Relaxed structures from a DFT study of a vacancy of Se in free-standing monolayer MoSSe (Janus 2H)

They can include metastable forms and reference structures, such as a clean host or a free molecule. Learned potentials proposed many of the starting structures, and made any amorphous part.

A slab (Mo36S36Se35, charge +2), relaxed in r2SCAN+rVV10:
107
Lattice="19.4219 0 0 -9.7109 16.8198 0 0 0 19" pbc="T T F"
Se 6.436 1.864 7.821
Se 9.711 1.864 7.806
Se 12.986 1.864 7.821
Se 4.824 4.654 7.819
Se 8.082 4.664 7.794
Se 11.34 4.664 7.794
Se 14.597 4.654 7.819
Se -3.215 7.444 7.821
Se 3.214 7.444 7.821
Se 6.462 7.47 7.794
Se 9.711 7.475 7.786
Se 12.959 7.47 7.794
Se -4.852 10.28 7.806
Se -1.615 10.265 7.82
Se 1.615 10.265 7.82
Se 4.852 10.28 7.806
Se 8.091 10.291 7.794
Se 11.331 10.291 7.794
Se -6.49 13.117 7.821
Se -3.247 13.091 7.82
Se 0 13.082 7.82
Se 3.247 13.091 7.82
Se 6.49 13.116 7.821
Se 9.711 13.117 7.819
Se -1.632 15.889 7.82
Se 1.632 15.889 7.82
Se 4.902 15.912 7.85
Se 3.113 1.866 7.884
Se 16.309 1.866 7.884
Se -1.555 4.566 7.884
Se 1.554 4.565 7.884
Se 0 7.421 7.85
Se -4.902 15.912 7.85
Se -8.153 15.994 7.884
Se 8.152 15.993 7.884
Mo 6.46 0.005 9.519
Mo 9.711 0.001 9.504
Mo 12.962 0.005 9.519
Mo 4.825 2.801 9.525
Mo 8.083 2.803 9.493
Mo 11.339 2.803 9.493
Mo 14.596 2.801 9.525
Mo -3.221 5.581 9.525
Mo 3.22 5.581 9.525
Mo 6.466 5.601 9.49
Mo 9.711 5.604 9.479
Mo 12.956 5.601 9.49
Mo -4.851 8.401 9.493
Mo -1.616 8.395 9.519
Mo 1.616 8.395 9.519
Mo 4.851 8.401 9.493
Mo 8.091 8.41 9.479
Mo 11.331 8.41 9.479
Mo -6.479 11.22 9.493
Mo -3.239 11.212 9.504
Mo 0 11.208 9.51
Mo 3.239 11.212 9.504
Mo 6.479 11.22 9.493
Mo 9.711 11.222 9.49
Mo -8.106 14.043 9.525
Mo -4.867 14.025 9.519
Mo -1.622 14.018 9.51
Mo 1.622 14.018 9.51
Mo 4.867 14.025 9.519
Mo 8.106 14.043 9.525
Mo 3.197 0.022 9.575
Mo 16.224 0.022 9.575
Mo -0.001 0.097 9.632
Mo -1.534 2.754 9.632
Mo 1.533 2.754 9.632
Mo 0 5.56 9.575
S 6.469 1.879 11.022
S 9.711 1.877 11.006
S 12.953 1.879 11.022
S 4.86 4.674 11.024
S 8.094 4.676 10.999
S 11.328 4.676 10.999
S 14.562 4.674 11.024
S -3.244 7.465 11.022
S 0 7.471 11.046
S 3.243 7.465 11.022
S 6.478 7.474 10.999
S 9.711 7.475 10.99
S 12.943 7.474 10.999
S -4.863 10.274 11.006
S -1.623 10.275 11.021
S 1.622 10.275 11.021
S 4.863 10.274 11.006
S 8.095 10.275 11
S 11.326 10.275 11
S -6.486 13.08 11.022
S -3.242 13.079 11.021
S 0 13.081 11.022
S 3.241 13.079 11.022
S 6.485 13.08 11.022
S 9.711 13.077 11.024
S -4.859 15.887 11.046
S -1.619 15.89 11.021
S 1.619 15.89 11.021
S 4.859 15.887 11.046
S 3.221 1.894 11.095
S 16.2 1.894 11.095
S -1.633 4.646 11.095
S 1.633 4.645 11.095
S -8.123 15.886 11.095
S 8.122 15.885 11.095
S 0 1.868 11.214

A slab (Mo36S36Se35, charge +2, net moment 2 μB), relaxed in r2SCAN+rVV10:
107
Lattice="19.4219 0 0 -9.7109 16.8198 0 0 0 19" pbc="T T F"
Se 6.439 1.864 7.816
Se 9.711 1.866 7.803
Se 12.989 1.867 7.819
Se 4.823 4.654 7.815
Se 8.084 4.667 7.791
Se 11.342 4.663 7.792
Se 14.597 4.654 7.817
Se -3.214 7.443 7.818
Se -0.002 7.421 7.847
Se 3.217 7.446 7.817
Se 6.465 7.469 7.791
Se 9.71 7.475 7.784
Se 12.961 7.471 7.792
Se -4.854 10.28 7.802
Se -1.614 10.266 7.816
Se 1.617 10.263 7.816
Se 4.852 10.281 7.805
Se 8.093 10.293 7.792
Se 11.332 10.29 7.792
Se -6.488 13.117 7.817
Se -3.246 13.09 7.816
Se 0 13.082 7.817
Se 3.25 13.094 7.817
Se 6.492 13.115 7.819
Se 9.71 13.118 7.817
Se -4.902 15.911 7.845
Se -1.63 15.891 7.816
Se 1.634 15.888 7.816
Se 3.116 1.868 7.878
Se 16.312 1.866 7.883
Se -1.554 4.566 7.884
Se 1.556 4.565 7.878
Se 4.903 15.914 7.851
Se -8.151 15.992 7.882
Se 8.154 15.996 7.881
Mo 6.458 0.002 9.514
Mo 9.715 0.002 9.501
Mo 12.959 0.007 9.517
Mo 4.832 2.8 9.521
Mo 8.082 2.807 9.49
Mo 11.339 2.801 9.491
Mo 14.599 2.803 9.525
Mo -3.221 5.58 9.524
Mo 3.22 5.586 9.521
Mo 6.463 5.599 9.487
Mo 9.715 5.604 9.477
Mo 12.955 5.604 9.488
Mo -4.847 8.403 9.491
Mo -1.618 8.399 9.516
Mo 1.615 8.392 9.515
Mo 4.856 8.4 9.491
Mo 8.09 8.413 9.477
Mo 11.331 8.408 9.477
Mo -6.479 11.223 9.491
Mo -3.239 11.209 9.5
Mo 0.004 11.208 9.506
Mo 3.237 11.215 9.501
Mo 6.48 11.219 9.492
Mo 9.713 11.224 9.488
Mo -8.104 14.04 9.522
Mo -4.863 14.026 9.515
Mo -1.623 14.022 9.506
Mo 1.623 14.016 9.507
Mo 4.87 14.026 9.517
Mo 8.105 14.044 9.524
Mo 3.2 0.024 9.571
Mo 16.228 0.022 9.575
Mo 0 0.099 9.63
Mo -1.537 2.756 9.635
Mo 1.528 2.751 9.623
Mo 0.005 5.561 9.573
S 6.471 1.876 11.025
S 9.708 1.877 11.01
S 12.954 1.882 11.028
S 4.856 4.673 11.027
S 8.095 4.678 11.003
S 11.33 4.674 11.004
S 14.561 4.675 11.029
S -3.241 7.465 11.027
S -0.002 7.472 11.049
S 3.246 7.468 11.026
S 6.48 7.471 11.004
S 9.709 7.475 10.995
S 12.947 7.477 11.004
S -4.864 10.275 11.011
S -1.62 10.279 11.025
S 1.625 10.273 11.025
S 4.86 10.274 11.01
S 8.098 10.278 11.004
S 11.329 10.274 11.003
S -6.482 13.084 11.026
S -3.239 13.077 11.024
S -0.003 13.082 11.024
S 3.243 13.082 11.026
S 6.488 13.078 11.028
S 9.71 13.078 11.028
S -4.86 15.887 11.049
S -1.617 15.893 11.024
S 1.62 15.887 11.026
S 4.857 15.888 11.048
S 3.222 1.896 11.092
S 16.2 1.893 11.102
S 1.635 4.642 11.094
S -1.631 4.651 11.1
S -8.119 15.884 11.095
S 8.125 15.887 11.099
S -0.002 1.869 11.216

A slab (Mo36S36Se35, charge +1, net moment 1 μB), relaxed in r2SCAN+rVV10:
107
Lattice="19.4219 0 0 -9.7109 16.8198 0 0 0 19" pbc="T T F"
Se 8.087 4.666 7.841
Se 11.336 4.666 7.842
Se 6.466 7.472 7.841
Se 9.711 7.475 7.833
Se 12.956 7.472 7.842
Se 8.091 10.286 7.841
Se 11.331 10.286 7.841
Se 3.142 1.873 7.942
Se 6.448 1.865 7.869
Se 9.712 1.865 7.854
Se 12.975 1.866 7.87
Se 16.281 1.873 7.944
Se -1.574 4.587 7.943
Se 1.575 4.587 7.943
Se 4.837 4.661 7.87
Se 14.585 4.661 7.871
Se 0 7.417 7.911
Se -3.221 7.454 7.87
Se 3.222 7.454 7.87
Se -4.852 10.28 7.854
Se -1.615 10.264 7.871
Se 1.616 10.264 7.871
Se 4.853 10.28 7.854
Se -6.484 13.106 7.869
Se -3.247 13.092 7.871
Se 0.001 13.082 7.871
Se 3.248 13.092 7.871
Se 6.485 13.106 7.87
Se 9.711 13.103 7.87
Se -4.905 15.914 7.91
Se -1.632 15.889 7.871
Se 1.633 15.889 7.871
Se 4.907 15.914 7.911
Se -8.144 15.965 7.943
Se 8.145 15.966 7.943
Mo 8.088 2.806 9.542
Mo 11.334 2.806 9.543
Mo 6.476 5.606 9.539
Mo 9.711 5.606 9.527
Mo 12.947 5.607 9.54
Mo 4.856 8.404 9.543
Mo 8.093 8.409 9.527
Mo 11.329 8.409 9.527
Mo 14.566 8.405 9.543
Mo 6.479 11.215 9.543
Mo 9.711 11.211 9.539
Mo 12.944 11.215 9.542
Mo 3.197 0.023 9.638
Mo 6.465 0.009 9.571
Mo 9.711 0.003 9.553
Mo 12.958 0.009 9.571
Mo 16.227 0.023 9.639
Mo 4.845 2.804 9.576
Mo 14.578 2.804 9.577
Mo -3.233 5.597 9.577
Mo 0 5.559 9.639
Mo 3.233 5.596 9.576
Mo -1.622 8.397 9.571
Mo 1.622 8.397 9.571
Mo -3.239 11.211 9.553
Mo 0.001 11.208 9.56
Mo 3.24 11.211 9.553
Mo -8.099 14.024 9.576
Mo -4.868 14.02 9.571
Mo -1.623 14.019 9.56
Mo 1.624 14.019 9.56
Mo 4.869 14.02 9.571
Mo 8.1 14.025 9.576
Mo 0 0.011 9.704
Mo -1.61 2.798 9.704
Mo 1.61 2.797 9.702
S 9.711 7.475 11.048
S 0.001 1.869 11.141
S 6.485 1.88 11.086
S 9.711 1.878 11.066
S 12.937 1.88 11.087
S 4.875 4.682 11.082
S 8.099 4.678 11.058
S 11.323 4.679 11.058
S 14.548 4.683 11.083
S -3.253 7.479 11.087
S 0 7.479 11.108
S 3.253 7.478 11.087
S 6.483 7.476 11.058
S 12.939 7.477 11.058
S -4.864 10.274 11.066
S -1.623 10.278 11.082
S 1.624 10.278 11.082
S 4.864 10.273 11.066
S 8.095 10.269 11.058
S 11.327 10.27 11.058
S -6.479 13.066 11.086
S -3.24 13.078 11.081
S 0 13.082 11.079
S 3.241 13.078 11.082
S 6.48 13.066 11.087
S 9.711 13.059 11.083
S -4.852 15.883 11.107
S -1.617 15.89 11.081
S 1.617 15.89 11.082
S 4.853 15.883 11.108
S 3.264 1.9 11.165
S 16.159 1.9 11.167
S -1.66 4.68 11.167
S 1.659 4.677 11.166
S -8.107 15.846 11.165
S 8.109 15.846 11.166

A slab (Mo36S36Se35, charge +1, net moment 3 μB), relaxed in r2SCAN+rVV10:
107
Lattice="19.4219 0 0 -9.7109 16.8198 0 0 0 19" pbc="T T F"
Se 9.711 1.866 7.832
Se 8.086 4.668 7.829
Se 11.335 4.668 7.829
Se 6.466 7.468 7.83
Se 9.711 7.475 7.816
Se 12.956 7.468 7.829
Se -4.855 10.278 7.83
Se -1.618 10.264 7.844
Se 1.618 10.264 7.844
Se 4.855 10.278 7.83
Se 8.092 10.285 7.818
Se 11.33 10.285 7.818
Se -6.482 13.105 7.84
Se -3.246 13.088 7.84
Se 0 13.081 7.838
Se 3.246 13.088 7.84
Se 6.482 13.105 7.84
Se 9.711 13.106 7.84
Se -1.629 15.888 7.843
Se 1.629 15.888 7.843
Se 3.163 1.864 7.923
Se 6.453 1.867 7.856
Se 12.969 1.867 7.856
Se 16.259 1.864 7.922
Se 4.833 4.658 7.873
Se 14.588 4.658 7.872
Se -3.226 7.444 7.861
Se 0 7.439 7.886
Se 3.226 7.444 7.862
Se -4.892 15.907 7.882
Se 4.892 15.906 7.882
Se -8.135 15.97 7.911
Se 8.135 15.97 7.911
Se -1.579 4.572 7.966
Se 1.58 4.573 7.967
Mo 6.474 0 9.548
Mo 9.711 0 9.528
Mo 12.948 0 9.548
Mo 8.095 2.803 9.526
Mo 11.327 2.803 9.526
Mo 6.479 5.604 9.531
Mo 9.711 5.609 9.513
Mo 12.943 5.604 9.531
Mo -4.858 8.412 9.527
Mo 4.859 8.412 9.527
Mo 8.093 8.412 9.509
Mo 11.329 8.411 9.509
Mo -3.239 11.212 9.526
Mo 0 11.212 9.53
Mo 3.239 11.212 9.526
Mo 6.481 11.218 9.517
Mo 9.711 11.217 9.512
Mo 12.941 11.218 9.517
Mo -8.097 14.028 9.543
Mo -4.863 14.017 9.542
Mo -1.621 14.015 9.529
Mo 1.621 14.015 9.53
Mo 4.863 14.017 9.542
Mo 8.097 14.029 9.542
Mo 0 0.038 9.649
Mo 3.215 0.008 9.613
Mo 16.208 0.008 9.613
Mo 4.862 2.799 9.574
Mo 14.56 2.799 9.573
Mo -3.231 5.596 9.583
Mo 0 5.612 9.628
Mo 3.231 5.596 9.583
Mo -1.626 8.404 9.551
Mo 1.626 8.404 9.551
Mo 1.71 2.769 9.746
Mo 17.712 2.767 9.745
S 9.711 1.87 11.049
S 8.104 4.676 11.045
S 11.318 4.676 11.045
S 6.485 7.482 11.043
S 9.711 7.48 11.032
S 12.937 7.482 11.042
S -4.866 10.283 11.043
S 4.866 10.284 11.044
S 8.098 10.277 11.035
S 11.324 10.277 11.034
S 0 1.881 11.113
S 6.504 1.868 11.07
S 12.918 1.869 11.069
S 4.884 4.681 11.081
S 14.538 4.681 11.08
S -3.257 7.492 11.072
S 0 7.511 11.091
S 3.257 7.492 11.073
S -1.623 10.288 11.056
S 1.624 10.288 11.056
S -6.482 13.072 11.056
S -3.237 13.076 11.053
S 0 13.081 11.051
S 3.238 13.076 11.053
S 6.482 13.072 11.056
S 9.711 13.069 11.051
S -8.116 15.854 11.127
S -4.842 15.869 11.083
S -1.611 15.881 11.056
S 1.611 15.881 11.056
S 4.842 15.869 11.083
S 8.116 15.854 11.127
S 3.324 1.856 11.184
S 16.098 1.857 11.183
S -1.639 4.711 11.163
S 1.639 4.713 11.164

A slab (Mo36S36Se35, charge +1, net moment 1 μB), relaxed in r2SCAN+rVV10:
107
Lattice="19.4219 0 0 -9.7109 16.8198 0 0 0 19" pbc="T T F"
Se 6.436 1.865 7.82
Se 9.711 1.865 7.806
Se 12.986 1.866 7.821
Se 4.825 4.654 7.818
Se 8.082 4.664 7.795
Se 11.339 4.665 7.795
Se 14.596 4.655 7.819
Se -3.216 7.444 7.821
Se -0.001 7.421 7.85
Se 3.215 7.443 7.82
Se 6.463 7.469 7.795
Se 9.711 7.475 7.788
Se 12.959 7.47 7.795
Se -4.853 10.28 7.807
Se -1.616 10.265 7.82
Se 1.615 10.264 7.819
Se 4.852 10.28 7.806
Se 8.091 10.29 7.795
Se 11.33 10.29 7.796
Se -6.49 13.116 7.821
Se -3.248 13.091 7.82
Se 0 13.082 7.819
Se 3.248 13.091 7.82
Se 6.491 13.116 7.821
Se 9.711 13.116 7.819
Se -1.632 15.889 7.82
Se 1.632 15.889 7.82
Se 4.902 15.912 7.85
Se 3.114 1.866 7.882
Se 16.308 1.866 7.882
Se -1.556 4.566 7.882
Se 1.555 4.566 7.882
Se -4.902 15.911 7.85
Se -8.152 15.992 7.883
Se 8.152 15.992 7.882
Mo 6.46 0.005 9.517
Mo 9.711 0.001 9.503
Mo 12.961 0.005 9.517
Mo 4.825 2.801 9.523
Mo 8.083 2.803 9.493
Mo 11.338 2.803 9.493
Mo 14.597 2.802 9.524
Mo -3.221 5.581 9.524
Mo 3.22 5.58 9.523
Mo 6.466 5.601 9.489
Mo 9.711 5.604 9.479
Mo 12.955 5.602 9.49
Mo -4.851 8.401 9.493
Mo -1.617 8.395 9.517
Mo 1.616 8.394 9.517
Mo 4.851 8.401 9.492
Mo 8.091 8.41 9.479
Mo 11.33 8.41 9.48
Mo -6.479 11.221 9.493
Mo -3.239 11.211 9.503
Mo 0 11.208 9.508
Mo 3.239 11.212 9.502
Mo 6.478 11.22 9.493
Mo 9.711 11.221 9.49
Mo -8.107 14.042 9.524
Mo -4.867 14.025 9.518
Mo -1.622 14.018 9.509
Mo 1.622 14.018 9.508
Mo 4.868 14.025 9.517
Mo 8.107 14.043 9.524
Mo 3.198 0.022 9.573
Mo 16.224 0.022 9.573
Mo 0 0.097 9.63
Mo -1.534 2.754 9.63
Mo 1.533 2.753 9.629
Mo 0 5.561 9.573
S 6.469 1.878 11.025
S 9.711 1.877 11.01
S 12.953 1.879 11.026
S 4.859 4.673 11.027
S 8.093 4.675 11.004
S 11.328 4.675 11.004
S 14.562 4.674 11.027
S -3.243 7.466 11.026
S 0 7.471 11.048
S 3.243 7.465 11.025
S 6.477 7.473 11.004
S 9.71 7.475 10.995
S 12.944 7.474 11.004
S -4.863 10.274 11.011
S -1.622 10.275 11.024
S 1.623 10.275 11.024
S 4.862 10.274 11.01
S 8.095 10.275 11.004
S 11.326 10.275 11.004
S -6.485 13.081 11.026
S -3.241 13.079 11.025
S 0 13.081 11.024
S 3.242 13.079 11.024
S 6.485 13.08 11.025
S 9.711 13.077 11.028
S -4.859 15.887 11.048
S -1.619 15.89 11.025
S 1.619 15.89 11.024
S 4.859 15.887 11.048
S 3.221 1.894 11.096
S 16.2 1.894 11.097
S -1.633 4.646 11.096
S 1.633 4.645 11.095
S -8.122 15.885 11.096
S 8.122 15.885 11.096
S 0 1.868 11.212

A slab (Mo36S36Se35), relaxed in r2SCAN+rVV10:
107
Lattice="19.4219 0 0 -9.7109 16.8198 0 0 0 19" pbc="T T F"
Se 6.437 1.866 7.819
Se 9.712 1.865 7.805
Se 12.987 1.866 7.82
Se 4.826 4.654 7.817
Se 8.083 4.664 7.794
Se 11.34 4.665 7.794
Se 14.596 4.655 7.818
Se -3.216 7.443 7.819
Se 3.216 7.443 7.819
Se 6.464 7.469 7.793
Se 9.711 7.475 7.786
Se 12.959 7.47 7.794
Se -4.852 10.28 7.805
Se -1.615 10.264 7.818
Se 1.616 10.264 7.818
Se 4.854 10.279 7.804
Se 8.092 10.29 7.794
Se 11.331 10.29 7.794
Se -6.49 13.116 7.819
Se -3.247 13.091 7.818
Se 0.001 13.081 7.817
Se 3.249 13.091 7.818
Se 6.492 13.116 7.819
Se 9.712 13.116 7.818
Se -1.632 15.889 7.818
Se 1.633 15.89 7.818
Se 3.115 1.866 7.883
Se 16.308 1.866 7.883
Se -1.555 4.567 7.883
Se 1.556 4.566 7.883
Se 0 7.421 7.85
Se -4.901 15.911 7.851
Se 4.903 15.912 7.851
Se -8.152 15.992 7.883
Se 8.153 15.992 7.883
Mo 6.462 0.006 9.515
Mo 9.712 0.001 9.5
Mo 12.961 0.006 9.516
Mo 4.826 2.802 9.522
Mo 8.084 2.802 9.491
Mo 11.339 2.803 9.491
Mo 14.597 2.803 9.523
Mo -3.222 5.581 9.523
Mo 3.222 5.58 9.522
Mo 6.467 5.602 9.488
Mo 9.711 5.604 9.477
Mo 12.955 5.602 9.489
Mo -4.85 8.402 9.491
Mo -1.617 8.395 9.515
Mo 1.618 8.395 9.515
Mo 4.851 8.401 9.49
Mo 8.092 8.41 9.477
Mo 11.331 8.41 9.477
Mo -6.478 11.221 9.491
Mo -3.238 11.211 9.5
Mo 0.001 11.208 9.505
Mo 3.24 11.211 9.499
Mo 6.479 11.22 9.491
Mo 9.711 11.221 9.488
Mo -8.107 14.042 9.523
Mo -4.867 14.023 9.515
Mo -1.622 14.018 9.505
Mo 1.623 14.018 9.505
Mo 4.868 14.024 9.515
Mo 8.108 14.042 9.523
Mo 3.2 0.021 9.573
Mo 16.224 0.021 9.574
Mo 0.001 0.097 9.632
Mo -1.534 2.754 9.632
Mo 1.535 2.754 9.631
Mo 0.001 5.562 9.573
S 6.471 1.878 11.029
S 9.712 1.876 11.013
S 12.952 1.878 11.03
S 4.861 4.674 11.03
S 8.094 4.675 11.006
S 11.328 4.675 11.006
S 14.562 4.675 11.031
S -3.243 7.467 11.03
S 3.244 7.466 11.029
S 6.478 7.474 11.006
S 9.711 7.475 10.998
S 12.945 7.474 11.006
S -4.861 10.274 11.013
S -1.622 10.276 11.027
S 1.623 10.276 11.026
S 4.863 10.274 11.012
S 8.095 10.275 11.006
S 11.328 10.275 11.006
S -6.484 13.079 11.03
S -3.24 13.079 11.027
S 0.001 13.081 11.025
S 3.241 13.079 11.026
S 6.485 13.079 11.029
S 9.712 13.075 11.031
S -1.617 15.889 11.027
S 1.619 15.889 11.027
S 3.224 1.894 11.098
S 16.199 1.894 11.099
S -1.634 4.648 11.099
S 1.635 4.646 11.098
S 0.001 7.474 11.051
S -8.121 15.883 11.099
S -4.856 15.885 11.051
S 4.857 15.885 11.051
S 8.122 15.883 11.099
S 0.001 1.868 11.214

A slab (Mo36S36Se35, net moment 2 μB), relaxed in r2SCAN+rVV10:
107
Lattice="19.4219 0 0 -9.7109 16.8198 0 0 0 19" pbc="T T F"
Se 9.711 1.864 7.845
Se 8.086 4.665 7.835
Se 11.337 4.665 7.835
Se 6.466 7.468 7.832
Se 9.711 7.473 7.823
Se 12.957 7.468 7.832
Se -4.852 10.279 7.836
Se -1.616 10.264 7.849
Se 1.616 10.264 7.849
Se 4.853 10.279 7.836
Se 8.091 10.287 7.824
Se 11.332 10.287 7.824
Se -6.482 13.109 7.847
Se -3.244 13.09 7.85
Se 0 13.081 7.85
Se 6.483 13.109 7.848
Se 9.711 13.11 7.844
Se 3.16 1.866 7.924
Se 6.453 1.865 7.861
Se 12.97 1.865 7.862
Se 16.262 1.867 7.924
Se -1.584 4.572 7.943
Se 1.585 4.571 7.943
Se 4.835 4.656 7.871
Se 14.588 4.655 7.871
Se -3.222 7.447 7.857
Se 0 7.424 7.887
Se 3.223 7.447 7.857
Se 3.245 13.09 7.85
Se -4.893 15.91 7.892
Se -1.629 15.889 7.856
Se 1.63 15.888 7.856
Se 4.893 15.91 7.892
Se -8.135 15.978 7.915
Se 8.136 15.977 7.916
Mo 8.093 2.802 9.535
Mo 11.33 2.802 9.535
Mo 6.477 5.605 9.533
Mo 9.711 5.606 9.518
Mo 12.946 5.605 9.533
Mo -4.855 8.407 9.527
Mo 4.855 8.407 9.528
Mo 8.093 8.412 9.512
Mo 11.33 8.412 9.512
Mo -6.478 11.219 9.521
Mo -3.238 11.212 9.531
Mo 0 11.208 9.537
Mo 3.238 11.212 9.532
Mo 6.479 11.219 9.522
Mo 9.711 11.218 9.516
Mo -8.099 14.032 9.548
Mo -4.862 14.018 9.55
Mo -1.621 14.016 9.54
Mo 1.621 14.016 9.54
Mo 8.1 14.032 9.548
Mo 0 16.818 9.54
Mo 3.215 0.013 9.618
Mo 6.472 0.004 9.558
Mo 12.95 0.003 9.558
Mo 16.208 0.013 9.618
Mo 4.857 2.793 9.573
Mo 14.566 2.793 9.574
Mo -3.233 5.601 9.574
Mo 0 5.58 9.615
Mo 3.234 5.6 9.574
Mo -1.62 8.402 9.551
Mo 1.621 8.402 9.551
Mo 4.862 14.018 9.55
Mo 0.001 0.039 9.661
Mo 1.677 2.784 9.72
Mo 17.745 2.786 9.721
S 11.322 4.677 11.05
S 6.483 7.481 11.045
S 9.711 7.48 11.035
S 12.94 7.481 11.044
S -4.863 10.279 11.046
S 4.864 10.279 11.046
S 8.097 10.278 11.038
S 11.326 10.277 11.037
S 0 1.881 11.113
S 6.497 1.871 11.079
S 9.711 1.871 11.057
S 12.926 1.871 11.079
S 4.876 4.681 11.076
S 8.1 4.677 11.05
S 14.547 4.681 11.076
S -3.25 7.487 11.072
S 0 7.488 11.088
S 3.251 7.487 11.072
S -1.622 10.281 11.06
S 1.623 10.281 11.06
S -6.482 13.074 11.061
S -3.238 13.075 11.061
S 0 13.078 11.06
S 3.238 13.075 11.062
S 6.483 13.074 11.061
S 9.711 13.07 11.055
S -8.113 15.856 11.132
S -4.845 15.873 11.093
S -1.613 15.881 11.068
S 1.614 15.881 11.068
S 4.845 15.873 11.093
S 8.114 15.857 11.132
S 3.301 1.871 11.177
S 16.122 1.87 11.177
S -1.646 4.706 11.157
S 1.647 4.705 11.157

A slab (Mo36S36Se35, charge +1, net moment 1 μB), relaxed in HSE06:
107
Lattice="19.289 0 0 -9.6445 16.7047 0 0 0 19" pbc="T T F"
Se 9.645 7.424 7.844
Se 3.127 1.86 7.943
Se 6.407 1.852 7.877
Se 9.645 1.852 7.864
Se 12.883 1.853 7.877
Se 16.162 1.86 7.943
Se -1.567 4.562 7.943
Se 1.568 4.562 7.943
Se 4.807 4.631 7.877
Se 8.032 4.635 7.851
Se 11.258 4.635 7.851
Se 14.483 4.631 7.877
Se -3.2 7.406 7.877
Se 0.001 7.368 7.918
Se 3.201 7.406 7.877
Se 6.423 7.422 7.852
Se 12.867 7.422 7.852
Se -4.818 10.21 7.865
Se -1.603 10.195 7.881
Se 1.605 10.195 7.881
Se 4.819 10.211 7.865
Se 8.036 10.216 7.852
Se 11.254 10.216 7.852
Se -6.438 13.014 7.877
Se -3.224 13.002 7.881
Se 0.001 12.992 7.881
Se 3.225 13.002 7.881
Se 6.439 13.014 7.878
Se 9.645 13.011 7.877
Se -8.084 15.85 7.943
Se -4.87 15.804 7.918
Se -1.62 15.78 7.881
Se 1.622 15.78 7.881
Se 4.872 15.805 7.918
Se 8.085 15.85 7.943
Mo 8.033 2.787 9.544
Mo 11.257 2.787 9.544
Mo 6.432 5.569 9.54
Mo 9.645 5.568 9.529
Mo 12.859 5.569 9.54
Mo 4.823 8.347 9.544
Mo 14.467 8.347 9.544
Mo 8.038 8.352 9.53
Mo 11.253 8.352 9.529
Mo 6.435 11.139 9.545
Mo 9.645 11.135 9.541
Mo 12.856 11.139 9.544
Mo 3.171 0.026 9.632
Mo 6.42 0.009 9.571
Mo 9.645 0.003 9.555
Mo 12.87 0.01 9.572
Mo 16.12 0.026 9.632
Mo 4.813 2.785 9.573
Mo 14.477 2.785 9.574
Mo 0.001 5.516 9.632
Mo -3.21 5.559 9.574
Mo 3.212 5.559 9.574
Mo -1.61 8.339 9.572
Mo 1.611 8.339 9.572
Mo -3.216 11.135 9.555
Mo 0.001 11.131 9.562
Mo 3.218 11.135 9.555
Mo -8.042 13.928 9.574
Mo -4.835 13.924 9.571
Mo -1.612 13.923 9.562
Mo 1.613 13.923 9.562
Mo 4.836 13.925 9.572
Mo 8.044 13.928 9.574
Mo 0.001 0.004 9.692
Mo -1.604 2.782 9.692
Mo 1.605 2.782 9.692
S 9.645 7.424 11.044
S 0.001 1.856 11.122
S 6.439 1.868 11.079
S 9.645 1.865 11.061
S 12.85 1.868 11.079
S 8.043 4.647 11.053
S 11.247 4.647 11.053
S 4.841 4.65 11.074
S 14.449 4.651 11.074
S -3.23 7.426 11.079
S 0.001 7.421 11.099
S 3.231 7.426 11.079
S 6.439 7.426 11.053
S 12.851 7.426 11.053
S -4.829 10.204 11.061
S -1.611 10.206 11.076
S 1.613 10.206 11.076
S 4.831 10.204 11.061
S 8.041 10.2 11.053
S 11.25 10.2 11.053
S -6.435 12.978 11.079
S -3.218 12.989 11.076
S 0.001 12.992 11.074
S 3.22 12.989 11.077
S 6.436 12.978 11.079
S 9.645 12.971 11.075
S -4.824 15.778 11.098
S -1.606 15.782 11.076
S 1.607 15.782 11.076
S 4.825 15.778 11.099
S 3.239 1.893 11.155
S 16.051 1.893 11.156
S -1.65 4.642 11.156
S 1.652 4.642 11.155
S -8.056 15.738 11.155
S 8.058 15.738 11.156
